Relaxed point defects in Ga2SiTe (I-42d)

Each is one defect in a periodic cell, named by the atoms that it adds and removes. Nearby atoms may have rearranged, and its site needn't be the most stable one. Unless it was free, the lattice is the bulk crystal's, which may come from another functional.

One Te vacancy (Ga24Si12Te11, charge +2), relaxed in r2SCAN:
47
Lattice="2.9538 -8.8615 -5.9131 2.9538 8.8615 -5.9131 8.8615 -2.9538 5.9131" pbc="T T T"
Si 5.873 -2.971 -8.9
Te 8.855 -0.002 -8.865
Ga 7.582 -1.997 -7.593
Ga 4.236 2 -7.608
Ga 4.458 -4.184 -7.386
Te 5.917 -5.921 -5.913
Si 8.878 -2.97 -5.873
Si 2.938 2.959 -5.878
Ga 4.144 -7.406 -4.458
Ga 13.603 -4.421 -4.474
Ga 10.067 -1.451 -4.456
Ga 4.169 4.448 -4.462
Ga 7.66 -4.454 -4.432
Ga 3.912 -1.678 -4.236
Ga 7.91 1.678 -4.226
Si 3.005 -5.892 -2.994
Si 8.865 -5.906 -2.963
Te 5.903 -2.95 -2.958
Te 11.823 -2.955 -2.974
Te 5.903 2.943 -2.966
Si 2.945 0.044 -2.944
Si 8.874 -0.048 -2.928
Ga 10.349 -10.635 -1.499
Ga 7.411 -7.098 -1.473
Ga 4.409 -4.709 -1.453
Ga 10.319 -4.71 -1.479
Ga 1.475 -1.197 -1.482
Ga 7.365 -1.184 -1.452
Ga 4.445 1.176 -1.458
Ga 10.335 1.212 -1.473
Ga 7.401 4.719 -1.474
Si 11.813 -5.931 -0.052
Te 8.859 -8.876 -0.019
Si 5.932 -5.884 -0.031
Te 8.854 -2.957 -0.014
Te 2.957 -2.944 -0.008
Si 5.916 0.013 0.01
Te 8.86 2.955 0.002
Ga 10.607 -7.394 1.458
Ga 7.097 -4.412 1.49
Ga 4.735 -1.472 1.476
Ga 10.587 -1.495 1.468
Ga 7.096 1.485 1.485
Te 8.866 -5.911 2.946
Te 8.862 0.002 2.946
Si 5.902 -2.947 2.954
Si 8.871 -2.945 5.885

One Te vacancy (Ga24Si12Te11, charge -2), loosely relaxed in r2SCAN:
47
Lattice="2.9538 -8.8615 -5.9131 2.9538 8.8615 -5.9131 8.8615 -2.9538 5.9131" pbc="T T T"
Si 5.895 2.894 -8.873
Te 8.81 -0.018 -8.85
Si 5.84 -2.81 -8.725
Ga 4.346 -4.179 -7.442
Ga 4.901 1.287 -7.302
Ga 6.242 -1.215 -6.709
Te 5.934 -5.927 -6
Si 8.453 -2.643 -5.989
Te 11.813 -0.028 -5.933
Si 3.231 2.844 -5.914
Ga 4.513 -1.495 -4.737
Ga 13.575 -4.451 -4.475
Ga 7.709 -4.391 -4.485
Ga 9.972 -1.506 -4.496
Ga 4.212 -7.362 -4.45
Ga 4.091 4.527 -4.338
Ga 7.937 1.658 -4.209
Si 3.122 -0.146 -3.141
Si 8.891 -5.919 -3.028
Te 11.798 -2.956 -2.99
Te 11.826 2.933 -2.955
Te 5.918 2.967 -2.965
Si 8.817 5.944 -2.954
Te 5.892 -3.06 -2.925
Si 8.9 -0.069 -2.885
Ga 7.392 -7.138 -1.576
Ga 4.424 1.126 -1.554
Ga 10.364 -10.667 -1.478
Ga 4.393 -4.773 -1.468
Ga 10.376 -4.775 -1.529
Ga 7.354 -1.269 -1.473
Ga 1.58 -1.172 -1.545
Ga 7.128 4.973 -1.506
Ga 10.477 1.077 -1.438
Te 8.841 2.996 -0.088
Si 5.951 -5.923 -0.043
Si 11.807 -5.934 0.004
Te 2.977 -2.951 0.02
Te 8.887 -2.99 -0.005
Si 0.075 -0.007 -0.024
Si 5.917 0.008 -0.041
Ga 10.757 -1.517 1.442
Ga 7.143 1.483 1.406
Ga 10.646 -7.409 1.484
Ga 7.073 -4.425 1.507
Ga 4.712 -1.386 1.498
Te 8.885 -0.077 2.871

One Te vacancy (Ga24Si12Te11, charge +1, atomic moments summing to 0.3 μB), relaxed in r2SCAN:
47
Lattice="2.9538 -8.8615 -5.9131 2.9538 8.8615 -5.9131 8.8615 -2.9538 5.9131" pbc="T T T"
Si 5.887 -2.954 -8.894
Te 8.837 -0.009 -8.867
Ga 7.462 -1.871 -7.481
Ga 4.337 1.876 -7.505
Ga 4.445 -4.162 -7.406
Te 5.912 -5.916 -5.92
Si 8.847 -2.939 -5.881
Te 11.809 -0.016 -5.929
Si 2.977 2.925 -5.875
Ga 4.136 -7.401 -4.458
Ga 13.597 -4.428 -4.472
Ga 7.671 -4.447 -4.433
Ga 10.052 -1.457 -4.444
Ga 4.155 4.442 -4.446
Ga 4.015 -1.604 -4.326
Ga 7.865 1.648 -4.265
Si 2.977 -5.907 -2.989
Si 8.865 -5.909 -2.962
Te 5.91 -2.955 -2.961
Te 11.827 -2.946 -2.973
Si 2.969 0.023 -2.957
Te 5.905 2.95 -2.965
Si 8.845 5.91 -2.96
Si 8.87 -0.032 -2.931
Ga 10.34 -10.64 -1.496
Ga 7.396 -7.106 -1.487
Ga 4.409 -4.719 -1.476
Ga 10.33 -4.706 -1.492
Ga 1.486 -1.201 -1.495
Ga 7.368 -1.186 -1.456
Ga 4.443 1.181 -1.464
Ga 10.364 1.173 -1.465
Ga 7.373 4.74 -1.469
Si 11.82 -5.912 -0.054
Si 5.92 -5.895 -0.038
Te 2.952 -2.952 -0.007
Te 8.858 -2.955 -0.002
Si 5.911 0.011 0.009
Te 8.861 2.954 -0.018
Ga 10.629 -7.377 1.458
Ga 7.084 -4.427 1.49
Ga 4.724 -1.47 1.479
Ga 10.611 -1.493 1.482
Ga 7.099 1.489 1.474
Te 8.868 -5.922 2.945
Te 8.86 -0.002 2.943
Si 8.873 -2.953 5.88

One Te vacancy (Ga24Si12Te11, charge -1, atomic moments summing to 0.5 μB), loosely relaxed in r2SCAN:
47
Lattice="2.9538 -8.8615 -5.9131 2.9538 8.8615 -5.9131 8.8615 -2.9538 5.9131" pbc="T T T"
Si 5.872 -2.88 -8.786
Te 8.751 -0.046 -8.758
Ga 4.372 -4.179 -7.437
Ga 4.547 1.66 -7.359
Ga 6.733 -1.494 -6.886
Te 5.917 -5.937 -5.957
Si 3.006 -2.924 -5.927
Si 8.646 -2.825 -5.926
Te 11.831 -0.022 -5.906
Si 3.041 2.938 -5.882
Ga 4.562 -1.364 -4.822
Ga 13.605 -4.446 -4.476
Ga 10.011 -1.497 -4.455
Ga 4.185 -7.403 -4.437
Ga 7.697 -4.445 -4.426
Ga 4.118 4.509 -4.38
Ga 7.882 1.634 -4.256
Si 3.126 -0.1 -3.157
Si 8.88 -5.952 -2.98
Si 2.961 -5.935 -2.981
Te 5.896 -3.015 -2.968
Te 11.815 -2.953 -2.984
Te 11.82 2.931 -2.967
Te 5.902 2.955 -2.977
Si 8.858 -0.062 -2.905
Si 8.825 5.925 -2.948
Ga 1.594 -1.183 -1.579
Ga 10.353 -10.668 -1.47
Ga 7.389 -7.153 -1.521
Ga 4.422 -4.753 -1.486
Ga 10.368 -4.768 -1.507
Ga 7.325 -1.253 -1.466
Ga 4.41 1.139 -1.533
Ga 10.369 1.158 -1.459
Ga 7.239 4.844 -1.489
Si 0.085 -0.022 -0.052
Si 5.945 -5.915 -0.038
Te 2.972 -2.966 0.003
Te 8.865 -2.98 -0.012
Si 5.879 -0.002 -0.012
Te 8.817 2.995 -0.042
Ga 7.112 1.459 1.439
Ga 10.677 -7.357 1.468
Ga 7.082 -4.423 1.502
Ga 10.683 -1.511 1.464
Ga 4.678 -1.423 1.527
Te 8.865 -0.068 2.905

One Si vacancy (Ga24Si11Te12, charge -4), loosely relaxed in r2SCAN:
47
Lattice="2.9538 -8.8615 -5.9131 2.9538 8.8615 -5.9131 8.8615 -2.9538 5.9131" pbc="T T T"
Si 5.916 -2.787 -9.026
Ga 4.46 -4.01 -7.517
Ga 7.435 -1.771 -7.458
Ga 4.396 1.794 -7.464
Te 5.852 -5.857 -5.956
Si 8.875 -2.95 -5.924
Te 11.823 -0.082 -5.927
Te 5.869 -0.011 -5.921
Si 2.966 2.983 -5.931
Ga 3.715 -7.747 -4.926
Ga 14.035 -4.056 -4.872
Ga 7.655 -4.451 -4.484
Ga 4.168 4.496 -4.465
Ga 10.038 -1.473 -4.411
Ga 4.02 -1.443 -4.376
Ga 7.654 1.468 -4.442
Si 2.984 -6.058 -3.12
Te 5.925 -8.836 -2.99
Si 8.845 -5.907 -2.957
Te 5.871 -2.963 -2.964
Te 11.774 -2.959 -2.967
Si 8.826 -0.009 -2.947
Te 5.9 2.947 -2.945
Si 2.819 -0.009 -2.834
Ga 7.403 -7.172 -1.461
Ga 4.38 -4.84 -1.538
Ga 10.309 -4.675 -1.481
Ga 7.344 -1.178 -1.451
Ga 10.322 1.207 -1.498
Ga 7.445 4.718 -1.464
Ga 4.371 1.194 -1.44
Ga 1.171 -0.844 -1.055
Si 5.915 -5.933 -0.021
Si 11.797 -5.897 -0.023
Te 3.042 -2.967 0.006
Te 8.828 -2.935 0.045
Si 5.885 0.015 0.045
Te 8.915 2.988 0.02
Ga 10.598 -7.443 1.448
Ga 7.049 -4.488 1.547
Ga 10.651 -1.403 1.541
Ga 7.146 1.513 1.463
Ga 4.817 -1.511 1.616
Te 8.883 -5.938 2.936
Te 8.85 0.056 2.966
Si 6.082 -2.944 3.11
Ga 7.811 -2.21 4.879

One Si vacancy (Ga24Si11Te12, charge +2), relaxed in r2SCAN:
47
Lattice="2.9538 -8.8615 -5.9131 2.9538 8.8615 -5.9131 8.8615 -2.9538 5.9131" pbc="T T T"
Si 6.019 -2.975 -8.953
Si 5.79 2.996 -8.794
Ga 4.432 -3.993 -7.427
Ga 7.354 -1.774 -7.36
Ga 4.377 1.642 -7.378
Te 5.929 -5.831 -5.959
Si 8.874 -2.954 -5.938
Te 5.841 -0.052 -5.852
Te 11.798 0.032 -5.868
Si 2.952 2.884 -5.905
Si 8.844 2.931 -5.896
Te 5.867 5.89 -5.889
Ga 14.022 -4.529 -4.875
Ga 7.704 1.373 -4.461
Ga 7.67 -4.356 -4.407
Ga 10.099 -1.581 -4.403
Ga 4.214 4.298 -4.419
Ga 3.974 -1.478 -4.262
Ga 4.506 -7.002 -4.092
Te 12.002 -3.037 -3.143
Si 8.88 -5.85 -2.987
Si 8.888 -0.092 -2.978
Te 5.93 2.828 -2.956
Si 8.792 5.788 -3.026
Te 5.954 -8.878 -2.948
Te 5.863 -2.947 -2.928
Te 11.795 2.899 -2.928
Si 2.702 -0.019 -2.733
Ga 9.962 -10.249 -1.857
Ga 7.412 -7.02 -1.491
Ga 4.43 -4.711 -1.453
Ga 10.392 -4.671 -1.547
Ga 7.392 -1.201 -1.477
Ga 10.338 1.089 -1.497
Ga 7.337 4.645 -1.482
Ga 4.389 1.118 -1.448
Ga 1.103 -1.193 -1.143
Te 8.94 2.953 -0.094
Si 11.811 -5.833 -0.007
Te 8.875 -2.958 -0.015
Si 5.945 0.02 -0.013
Ga 7.162 -4.477 1.445
Ga 4.752 -1.489 1.407
Ga 7.098 1.574 1.418
Ga 10.666 -7.332 1.456
Ga 10.613 -1.512 1.521
Te 8.869 0.105 2.93

One Si vacancy (Ga24Si11Te12, charge -2), loosely relaxed in r2SCAN:
47
Lattice="2.9538 -8.8615 -5.9131 2.9538 8.8615 -5.9131 8.8615 -2.9538 5.9131" pbc="T T T"
Si 5.872 -2.739 -9.052
Ga 4.434 -3.978 -7.528
Ga 4.443 1.793 -7.452
Ga 7.369 -1.773 -7.425
Te 5.939 -5.783 -5.956
Si 8.859 2.862 -5.963
Si 8.858 -2.934 -5.916
Te 5.832 -0.023 -5.885
Ga 4.228 -7.687 -4.67
Ga 13.547 -4.091 -4.709
Ga 4.134 4.578 -4.553
Ga 10.052 -1.422 -4.47
Ga 7.698 -4.414 -4.422
Ga 7.622 1.473 -4.43
Ga 3.999 -1.501 -4.323
Si 3.013 -6.075 -3.128
Si 8.813 -0.019 -2.971
Te 5.839 2.994 -2.984
Te 6.002 -8.906 -2.938
Si 8.877 -5.917 -2.94
Te 5.869 -2.968 -2.92
Te 11.729 -2.935 -2.922
Si 2.936 0.143 -2.875
Si 8.887 5.728 -2.931
Ga 10.341 1.205 -1.58
Ga 4.389 -4.838 -1.531
Ga 7.342 4.667 -1.473
Ga 7.467 -7.189 -1.442
Ga 10.288 -4.7 -1.411
Ga 7.38 -1.195 -1.432
Ga 4.476 1.252 -1.428
Ga 1.247 -0.017 -1.115
Te 8.99 -9.069 -0.087
Te 2.956 -2.875 -0.104
Si 11.829 0.069 -0.075
Si 11.791 -5.93 0.008
Te 8.831 2.911 -0.025
Te 8.843 -2.934 0.123
Si 5.913 -0.013 0.058
Ga 10.584 -7.493 1.425
Ga 7.086 -4.626 1.516
Ga 4.787 -1.588 1.508
Ga 10.678 -1.3 1.523
Ga 7.144 1.445 1.527
Te 8.951 -5.906 2.983
Te 8.871 0.023 3.046
Ga 7.613 -2.778 4.713

One Si vacancy (Ga24Si11Te12, charge -3, atomic moments summing to 0.5 μB), loosely relaxed in r2SCAN:
47
Lattice="2.9538 -8.8615 -5.9131 2.9538 8.8615 -5.9131 8.8615 -2.9538 5.9131" pbc="T T T"
Si 5.88 -2.768 -9.014
Ga 4.436 -4.033 -7.513
Ga 7.407 -1.769 -7.442
Ga 4.422 1.805 -7.443
Te 5.871 -5.862 -5.951
Si 8.859 -2.947 -5.919
Te 11.855 -0.116 -5.938
Te 5.865 -0.012 -5.912
Si 8.858 2.93 -5.936
Ga 3.873 -7.832 -4.822
Ga 13.771 -4.017 -4.709
Ga 7.669 -4.455 -4.466
Ga 4.14 4.548 -4.495
Ga 4.051 -1.47 -4.38
Ga 10.031 -1.441 -4.437
Ga 7.633 1.487 -4.441
Si 2.997 -6.075 -3.12
Te 5.945 -8.864 -2.976
Te 5.892 -2.959 -2.955
Si 8.825 0.017 -2.959
Te 5.874 2.987 -2.969
Si 8.855 -5.919 -2.946
Te 11.751 -2.929 -2.94
Si 2.911 0.059 -2.895
Si 8.987 5.855 -2.832
Ga 4.382 -4.818 -1.555
Ga 7.411 -7.171 -1.451
Ga 10.305 -4.693 -1.457
Ga 10.329 1.23 -1.519
Ga 7.395 4.702 -1.467
Ga 7.368 -1.166 -1.449
Ga 4.421 1.227 -1.44
Ga 1.237 -0.686 -1.22
Si 11.803 -5.908 -0.012
Te 2.981 -2.891 -0.033
Si 5.908 0.018 0.047
Si 11.827 0.063 -0.038
Te 8.88 2.973 0.013
Te 8.842 -2.931 0.051
Ga 10.612 -7.463 1.439
Ga 7.064 -4.51 1.532
Ga 10.665 -1.372 1.51
Ga 7.159 1.478 1.507
Ga 4.821 -1.52 1.585
Te 8.913 -5.913 2.946
Te 8.865 -0.004 2.998
Ga 7.755 -2.473 4.872

One Si vacancy (Ga24Si11Te12, charge +1, atomic moments summing to 0.5 μB), loosely relaxed in r2SCAN:
47
Lattice="2.9538 -8.8615 -5.9131 2.9538 8.8615 -5.9131 8.8615 -2.9538 5.9131" pbc="T T T"
Ga 5.623 -1.191 -10.741
Si 6.058 -2.884 -8.96
Si 5.82 2.939 -8.821
Ga 4.474 -3.987 -7.436
Ga 4.353 1.721 -7.361
Ga 7.436 -1.776 -7.344
Te 5.747 -5.938 -5.897
Si 8.86 -2.999 -5.88
Te 5.86 -0.027 -5.86
Te 11.775 0 -5.873
Si 2.934 2.936 -5.867
Si 8.859 2.915 -5.904
Te 5.94 5.851 -5.902
Ga 7.587 -4.454 -4.45
Ga 7.684 1.405 -4.435
Ga 4.223 4.349 -4.402
Ga 3.916 -7.628 -4.309
Ga 10.061 -1.599 -4.334
Ga 4.014 -1.477 -4.319
Te 11.962 -2.997 -3.052
Si 8.867 -5.862 -2.995
Te 11.803 2.867 -2.969
Si 8.798 5.79 -3.021
Te 5.942 -8.874 -2.942
Te 5.866 -2.958 -2.942
Si 8.873 -0.051 -2.944
Te 5.934 2.874 -2.915
Si 2.77 -0.013 -2.785
Ga 9.963 -10.237 -1.876
Ga 7.408 -7.053 -1.513
Ga 4.458 -4.776 -1.51
Ga 10.363 -4.66 -1.545
Ga 7.362 -1.184 -1.475
Ga 4.342 1.189 -1.414
Ga 10.3 1.155 -1.437
Ga 7.382 4.659 -1.421
Ga 1.248 -1.285 -1.275
Si 11.801 -5.846 -0.028
Te 8.862 -2.941 -0.005
Si 5.925 0.056 -0.016
Te 9.044 3.07 -0.004
Ga 10.685 -7.38 1.44
Ga 7.155 -4.475 1.436
Ga 4.747 -1.45 1.444
Ga 7.13 1.619 1.382
Ga 10.611 -1.494 1.53
Te 8.866 0.12 2.92

One Si vacancy (Ga24Si11Te12, charge -1, atomic moments summing to 0.5 μB), relaxed in r2SCAN:
47
Lattice="2.9538 -8.8615 -5.9131 2.9538 8.8615 -5.9131 8.8615 -2.9538 5.9131" pbc="T T T"
Si 6.009 -2.957 -8.944
Ga 4.447 -4.011 -7.403
Ga 7.396 -1.772 -7.372
Ga 4.457 1.713 -7.414
Si 8.881 2.836 -5.959
Te 5.956 -5.79 -5.908
Si 8.9 -2.951 -5.922
Si 2.977 2.933 -5.945
Te 5.8 -0.077 -5.819
Ga 13.894 -4.396 -4.719
Ga 4.241 -7.506 -4.53
Ga 10.137 -1.515 -4.454
Ga 7.684 1.376 -4.469
Ga 4.251 4.394 -4.497
Ga 7.673 -4.343 -4.401
Ga 3.825 -1.491 -4.146
Te 11.936 -3.03 -3.056
Si 8.852 5.796 -3.068
Te 5.987 -8.92 -2.975
Si 2.986 -6.014 -3.032
Si 8.864 -5.867 -2.974
Si 8.899 -0.072 -2.98
Te 5.926 2.88 -2.958
Te 5.841 -2.942 -2.902
Si 2.599 0.071 -2.618
Ga 10.4 1.163 -1.569
Ga 7.453 -7.166 -1.504
Ga 4.411 -4.817 -1.479
Ga 10.346 -4.701 -1.479
Ga 7.401 -1.189 -1.47
Ga 7.394 4.7 -1.51
Ga 4.376 1.198 -1.44
Ga 0.72 0.052 -0.705
Te 8.972 -9.01 -0.098
Te 2.924 -2.973 -0.115
Te 8.932 2.966 -0.086
Si 11.777 -5.892 0.047
Te 8.858 -2.959 0.034
Si 5.908 0.011 -0.014
Ga 4.733 -1.586 1.375
Ga 7.087 1.565 1.41
Ga 10.594 -7.465 1.455
Ga 7.125 -4.613 1.472
Ga 10.655 -1.432 1.53
Te 8.854 0.136 2.896
Te 8.937 -5.924 2.973
Ga 7.518 -1.929 4.198

One Ga vacancy (Ga23Si12Te12, charge -3), loosely relaxed in r2SCAN:
47
Lattice="2.9538 -8.8615 -5.9131 2.9538 8.8615 -5.9131 8.8615 -2.9538 5.9131" pbc="T T T"
Si 5.913 -2.904 -8.885
Ga 4.503 1.886 -7.476
Ga 4.504 -4.131 -7.366
Ga 7.459 -1.74 -7.439
Te 5.849 -5.937 -5.863
Si 8.867 -2.947 -5.913
Te 5.887 -0.011 -5.918
Si 2.98 2.974 -5.937
Si 3.127 -8.457 -5.596
Ga 7.648 -4.472 -4.512
Ga 13.694 -4.282 -4.469
Ga 7.68 1.456 -4.456
Ga 4.148 4.505 -4.471
Ga 4.097 -1.495 -4.4
Ga 10.061 -1.479 -4.439
Si 3.101 -6.278 -3.269
Te 5.842 -8.833 -3.057
Si 8.818 -5.93 -2.968
Te 5.87 -3.011 -2.958
Si 8.845 -0.025 -2.953
Te 5.909 2.969 -2.976
Te 11.783 -2.968 -2.918
Si 2.921 -0.004 -2.902
Ga 4.256 -4.926 -1.602
Ga 7.313 -7.187 -1.537
Ga 10.308 -4.768 -1.471
Ga 7.329 -1.199 -1.484
Ga 10.342 1.191 -1.5
Ga 7.404 4.729 -1.467
Ga 10.418 -10.774 -1.374
Ga 4.381 1.25 -1.433
Ga 1.345 -1.001 -1.299
Si 5.863 -5.933 -0.072
Te 8.856 -8.873 -0.036
Si 11.803 -5.948 0.01
Te 8.846 -2.958 0.016
Te 2.97 -2.905 -0.025
Si 5.868 -0.008 0.012
Te 8.882 2.966 0.017
Ga 10.695 -7.515 1.521
Ga 7.055 -4.506 1.465
Ga 10.67 -1.448 1.499
Ga 7.091 1.467 1.476
Ga 4.71 -1.466 1.576
Te 8.86 -5.92 2.936
Si 5.959 -2.986 2.968
Te 8.86 0.01 2.982

One Ga vacancy (Ga23Si12Te12, charge -1), loosely relaxed in r2SCAN:
47
Lattice="2.9538 -8.8615 -5.9131 2.9538 8.8615 -5.9131 8.8615 -2.9538 5.9131" pbc="T T T"
Si 5.885 0.512 -11.329
Si 5.82 2.433 -9.349
Si 5.919 -2.93 -8.875
Ga 4.428 1.69 -7.492
Ga 4.513 -4.152 -7.358
Ga 7.458 -1.777 -7.433
Si 8.825 2.901 -5.991
Si 3.013 2.977 -5.972
Te 5.859 -5.952 -5.869
Si 8.868 -2.973 -5.918
Te 5.862 -0.064 -5.917
Te 11.71 0.023 -5.95
Ga 7.657 -4.485 -4.514
Ga 7.636 1.45 -4.477
Ga 4.161 4.504 -4.491
Ga 4.059 -1.522 -4.359
Ga 9.989 -1.478 -4.431
Ga 13.605 -4.29 -4.323
Te 5.833 -8.878 -3.058
Si 8.815 -5.942 -2.979
Te 5.887 -3.019 -2.981
Si 8.835 0.014 -2.957
Te 5.945 3.015 -2.992
Te 11.67 -3.014 -2.894
Si 2.972 0.07 -2.88
Ga 4.435 -5.104 -1.853
Ga 7.293 -7.184 -1.588
Ga 7.368 -1.191 -1.459
Ga 10.376 1.223 -1.523
Ga 7.438 4.749 -1.465
Ga 10.363 -10.61 -1.357
Ga 10.251 -4.809 -1.427
Ga 4.47 1.302 -1.445
Ga 1.578 -0.795 -1.069
Te 2.986 -2.957 -0.078
Si 11.811 -5.953 0.004
Te 8.855 -2.957 0.03
Si 5.908 0.013 0.01
Te 8.942 3.002 0.019
Ga 10.616 -7.504 1.405
Ga 7.092 -4.496 1.467
Ga 4.742 -1.47 1.542
Ga 10.689 -1.436 1.482
Ga 7.131 1.485 1.481
Te 8.953 -5.842 3.033
Si 6.005 -2.972 2.98
Te 8.886 0.021 2.986

One Ga vacancy (Ga23Si12Te12, charge -2, atomic moments summing to 0.5 μB), loosely relaxed in r2SCAN:
47
Lattice="2.9538 -8.8615 -5.9131 2.9538 8.8615 -5.9131 8.8615 -2.9538 5.9131" pbc="T T T"
Si 5.924 2.544 -9.234
Si 5.916 -2.92 -8.88
Ga 4.457 1.776 -7.472
Ga 4.507 -4.145 -7.364
Ga 7.46 -1.761 -7.437
Te 11.762 0.004 -5.953
Te 5.857 -5.941 -5.864
Si 8.872 -2.957 -5.913
Te 5.879 -0.036 -5.918
Si 2.993 2.974 -5.949
Si 3.03 -8.418 -5.517
Ga 7.655 -4.474 -4.512
Ga 7.661 1.458 -4.467
Ga 4.156 4.499 -4.479
Ga 13.649 -4.293 -4.402
Ga 4.082 -1.503 -4.381
Ga 10.03 -1.476 -4.43
Te 5.84 -8.861 -3.057
Si 8.816 -5.935 -2.974
Te 5.885 -3.005 -2.969
Si 8.844 0.001 -2.955
Te 5.925 2.987 -2.982
Te 11.734 -2.991 -2.908
Si 2.944 0.029 -2.89
Ga 4.334 -4.979 -1.705
Ga 7.302 -7.185 -1.563
Ga 10.279 -4.784 -1.452
Ga 7.354 -1.19 -1.472
Ga 10.362 1.209 -1.507
Ga 7.421 4.737 -1.467
Ga 10.388 -10.7 -1.372
Ga 4.422 1.271 -1.437
Ga 1.446 -0.917 -1.2
Si 5.87 -5.943 -0.078
Te 2.982 -2.944 -0.055
Si 11.811 -5.943 0.001
Te 8.849 -2.958 0.022
Si 5.888 0 0.01
Te 8.909 2.98 0.02
Ga 10.653 -7.502 1.446
Ga 7.077 -4.506 1.465
Ga 10.677 -1.446 1.492
Ga 7.107 1.473 1.48
Ga 4.725 -1.474 1.552
Te 8.916 -5.876 2.989
Si 5.978 -2.985 2.966
Te 8.872 0.011 2.983

One interstitial Te atom (Ga24Si12Te13, charge -2), relaxed in r2SCAN:
49
Lattice="2.9538 -8.8615 -5.9131 2.9538 8.8615 -5.9131 8.8615 -2.9538 5.9131" pbc="T T T"
Si 5.955 2.868 -8.809
Si 6.065 -3.098 -8.699
Ga 8.076 -2.415 -7.715
Ga 4.483 -4.291 -7.342
Ga 4.602 1.57 -7.262
Te 6.072 -0.262 -6.001
Si 3.007 2.794 -6.005
Te 10.42 -4.478 -5.928
Si 3.039 -3.029 -5.877
Te 11.884 -0.104 -5.873
Si 8.918 2.861 -5.935
Te 6.044 -5.908 -5.826
Te 5.979 5.899 -5.834
Si 3.046 8.767 -5.819
Si 8.657 -2.724 -5.443
Ga 7.666 1.338 -4.56
Ga 4.185 -1.448 -4.464
Ga 4.003 4.364 -4.525
Ga 4.237 -7.402 -4.409
Ga 13.845 -4.481 -4.206
Ga 10.137 -1.365 -4.213
Ga 7.576 -4.334 -4.096
Te 5.838 2.797 -3.29
Te 6.016 -8.909 -2.965
Si 2.959 -0.031 -2.982
Si 8.919 -5.914 -2.882
Te 11.917 -3.012 -2.923
Si 8.88 0.119 -2.905
Te 5.785 -2.885 -2.768
Ga 6.992 5.068 -2.499
Ga 4.455 1.2 -1.582
Ga 7.47 -7.175 -1.466
Ga 10.454 -4.776 -1.453
Ga 7.474 -1.15 -1.456
Ga 10.478 1.12 -1.54
Ga 4.423 -4.772 -1.393
Ga 1.573 -1.22 -1.426
Si 6.021 0.191 -0.125
Te 8.956 -2.983 -0.037
Te 9.669 2.198 0.707
Ga 7.024 1.957 1.134
Ga 7.178 -4.479 1.377
Ga 4.942 -1.274 1.382
Ga 10.705 -7.457 1.52
Ga 10.62 -1.46 1.545
Si 6.097 -2.876 2.735
Te 8.933 -5.913 2.947
Te 8.841 -0.155 3.102
Ga 7.455 -1.964 4.503

One interstitial Te atom (Ga24Si12Te13, charge -1, atomic moments summing to 0.5 μB), loosely relaxed in r2SCAN:
49
Lattice="2.9538 -8.8615 -5.9131 2.9538 8.8615 -5.9131 8.8615 -2.9538 5.9131" pbc="T T T"
Si 6.057 -3.1 -8.769
Si 5.951 2.923 -8.837
Ga 7.806 -2.111 -7.543
Ga 4.467 -4.257 -7.377
Ga 4.608 1.61 -7.314
Te 6.07 -0.202 -6.007
Si 3.027 2.787 -5.999
Te 6.014 -5.922 -5.876
Te 10.52 -4.656 -5.918
Si 3.038 -2.999 -5.903
Te 11.877 -0.059 -5.858
Si 3.039 8.8 -5.858
Si 8.831 -2.801 -5.538
Ga 4.066 4.368 -4.555
Ga 4.214 -1.479 -4.46
Ga 7.7 1.378 -4.544
Ga 4.202 -7.376 -4.423
Ga 7.638 -4.408 -4.234
Ga 13.853 -4.441 -4.237
Ga 10.175 -1.37 -4.23
Te 5.84 2.818 -3.245
Te 6.013 -8.876 -2.979
Si 2.999 -0.036 -2.978
Si 8.941 -5.937 -2.903
Te 11.929 -2.997 -2.905
Si 8.856 0.071 -2.918
Te 5.863 -2.932 -2.842
Ga 6.849 5.108 -2.295
Ga 10.504 1.053 -1.601
Ga 4.478 1.2 -1.555
Ga 1.563 -1.211 -1.454
Ga 7.448 -1.189 -1.461
Ga 10.331 -10.809 -1.385
Ga 7.473 -7.131 -1.447
Ga 10.421 -4.757 -1.445
Ga 4.442 -4.75 -1.426
Si 6.032 0.156 -0.104
Si 5.96 -5.956 -0.016
Te 8.902 -2.989 -0.007
Te 3.026 -2.949 0.035
Te 9.759 2.17 0.652
Ga 4.897 -1.296 1.364
Ga 7.181 1.646 1.376
Ga 10.699 -7.4 1.507
Ga 7.1 -4.455 1.456
Ga 10.641 -1.498 1.523
Si 5.957 -2.855 2.815
Te 8.907 -5.91 2.957
Te 8.849 -0.19 3.094

One interstitial Si atom (Ga24Si13Te12, charge +2), relaxed in r2SCAN:
49
Lattice="2.9538 -8.8615 -5.9131 2.9538 8.8615 -5.9131 8.8615 -2.9538 5.9131" pbc="T T T"
Si 5.916 -2.987 -8.897
Ga 7.397 -1.718 -7.385
Ga 4.461 1.737 -7.415
Ga 4.449 -4.174 -7.303
Si 2.996 -8.837 -5.905
Te 5.912 -5.925 -5.887
Si 8.827 -2.953 -5.918
Si 2.955 -2.94 -5.911
Te 5.881 -0.004 -5.928
Te 11.81 -0.004 -5.896
Si 2.955 2.971 -5.896
Ga 10.05 -1.479 -4.455
Ga 7.7 1.462 -4.455
Ga 4.36 4.43 -4.451
Ga 4.119 -7.37 -4.392
Ga 7.676 -4.438 -4.43
Ga 13.577 -4.35 -4.438
Ga 4.154 -1.504 -4.421
Te 5.903 -8.849 -2.959
Te 5.918 -2.965 -2.963
Te 11.797 -2.958 -2.95
Si 2.977 -0.038 -2.95
Si 8.845 -0.036 -2.981
Si 2.952 -5.872 -2.943
Si 8.85 -5.899 -2.943
Te 5.929 2.895 -2.943
Ga 10.346 1.194 -1.586
Ga 7.276 4.807 -1.57
Ga 7.386 -7.089 -1.461
Ga 4.46 -4.728 -1.476
Ga 10.341 -4.739 -1.479
Ga 1.472 -1.184 -1.479
Ga 7.379 -1.198 -1.486
Ga 4.401 1.172 -1.463
Ga 10.24 -10.727 -1.376
Si 5.918 -5.905 0.003
Te 8.848 -2.973 -0.024
Te 3.013 -2.921 -0.024
Si 5.906 -0.008 -0.028
Te 8.813 2.998 -0.041
Ga 10.636 -7.382 1.476
Ga 7.085 -4.428 1.477
Ga 10.614 -1.58 1.474
Ga 4.728 -1.436 1.492
Ga 7.011 1.469 1.484
Si 10.516 1.473 1.462
Te 8.873 -5.885 2.943
Si 5.893 -2.951 2.933
Te 8.81 -0.061 3
